Relaxed structures: In0.75Ga0.25As/Al0.625Ga0.375As0.75Sb0.25 on In0.25Al0.75As(001)

Each layer is strained to the substrate's lattice, and an alloy is one quasirandom cell.

Bulk Al0.625Ga0.375As0.75Sb0.25, strained in its (001) plane (10 Al, 12 As, 6 Ga and 4 Sb atoms), relaxed in r2SCAN+rVV10:
32
Lattice="8.1614 0 0 0 8.1614 0 0 0 11.5809" pbc="T T T"
Al 0.094 8.159 0.633
Al 0.024 4.082 0.738
Al 3.958 0.003 0.818
Al 4.074 4.081 0.93
As 1.98 0 2.242
Sb 6.152 0.003 2.216
As 2 4.079 2.224
As 6.168 4.079 2.228
Al 2.021 2.067 3.631
Al 2.022 6.093 3.627
Al 6.135 2.139 3.733
Ga 6.135 6.039 3.713
As 0.03 2.074 5.07
As 4.047 2.073 5.069
As 0.028 6.087 5.064
As 4.051 6.087 5.065
Al 0.091 8.157 6.389
Al 3.982 8.158 6.432
Ga 0.014 4.086 6.491
Ga 4.064 4.084 6.535
Sb 6.147 -0.001 7.913
As 2.006 4.08 7.904
As 6.156 4.08 7.918
As 2.007 8.154 7.904
Al 1.942 2.054 9.291
Ga 1.961 6.095 9.304
Ga 6.221 2.127 9.408
Ga 6.223 6.034 9.405
Sb 4.053 2.083 10.846
Sb 4.058 6.084 10.85
As 0.045 2.076 10.855
As 0.045 6.087 10.85

A superlattice of the two layers (17 Al, 43 As, 12 Ga, 19 In and 5 Sb atoms), relaxed in r2SCAN:
96
Lattice="8.1614 0 0 0 8.1614 0 0 0 35.9463" pbc="T T T"
Ga 4.051 4.091 0.695
In 4.083 8.158 0.657
In 0.035 4.088 0.808
In 0.003 8.156 0.759
As 5.986 4.087 2.2
As 2.184 4.1 2.272
As 2.085 8.146 2.312
As 6.083 8.16 2.297
In 2.122 2.049 3.875
In 6.042 2.068 3.851
In 2.124 6.115 3.933
In 6.047 6.098 3.864
As 8.154 2.052 5.347
As 8.138 6.115 5.394
As 4.091 2.042 5.589
As 4.12 6.124 5.634
Ga 4.103 0.023 7.004
In 8.129 0.024 6.97
Ga 4.102 4.063 6.998
In 8.133 4.062 6.968
As 2.136 0.001 8.435
As 2.129 4.08 8.413
As 6.014 0.098 8.532
As 6.026 3.99 8.511
In 2.09 2.055 10.028
Ga 6.052 2.057 10.021
In 2.108 6.107 10.028
In 6.064 6.114 10.025
As 8.053 2.036 11.431
As 0.003 6.132 11.534
As 4.174 2.123 11.609
As 4.09 6.033 11.712
In 8.14 0.032 13.102
Ga 4.119 4.054 13.133
In 8.124 4.055 13.079
In 4.097 0.025 13.168
As 2.122 4.046 14.548
As 2.017 0.021 14.714
As 6.04 4.071 14.653
As 6.14 0.003 14.755
In 2.049 6.055 16.211
In 2.05 2.097 16.267
In 6.114 2.061 16.318
In 6.114 6.095 16.306
As 0.023 2.077 17.91
As 4.059 2.062 17.919
As 0.035 6.076 17.883
As 4.045 6.092 17.892
Al 0.11 8.151 19.213
Al 3.967 8.15 19.225
Al 0 4.084 19.326
Al 4.079 4.084 19.31
As 2.048 4.08 20.696
As 6.112 4.08 20.727
As 2.04 8.156 20.735
Sb 6.118 8.161 20.708
Al 2.05 2.07 22.111
Al 2.05 6.086 22.112
Al 6.109 2.136 22.221
Ga 6.109 6.039 22.208
As 0.032 2.074 23.526
As 0.03 6.084 23.525
As 4.045 2.072 23.581
As 4.048 6.086 23.581
Al 0.091 8.158 24.854
Al 3.979 8.158 24.934
Ga 0.013 4.083 24.962
Ga 4.062 4.082 25.04
Sb 6.155 -0.001 26.396
As 1.996 4.078 26.392
As 6.164 4.079 26.406
As 1.995 8.155 26.384
Al 1.937 2.05 27.775
Ga 1.955 6.098 27.787
Ga 6.227 2.124 27.896
Ga 6.228 6.034 27.892
As 0.049 2.068 29.344
Sb 4.05 2.083 29.326
As 0.047 6.093 29.341
Sb 4.056 6.084 29.331
Al 0.091 8.16 30.717
Al 0.034 4.081 30.792
Al 3.962 0.004 30.877
Al 4.062 4.08 30.994
As 1.993 0.003 32.309
Sb 6.142 0.005 32.297
As 1.991 4.08 32.3
As 6.177 4.074 32.259
Al 2.022 2.061 33.708
Al 2.023 6.103 33.699
Al 6.139 2.162 33.79
Ga 6.14 6.014 33.762
As 0.023 2.064 35.123
As 4.059 2.158 35.116
As 4.064 6.01 35.105
As 0.022 6.099 35.112
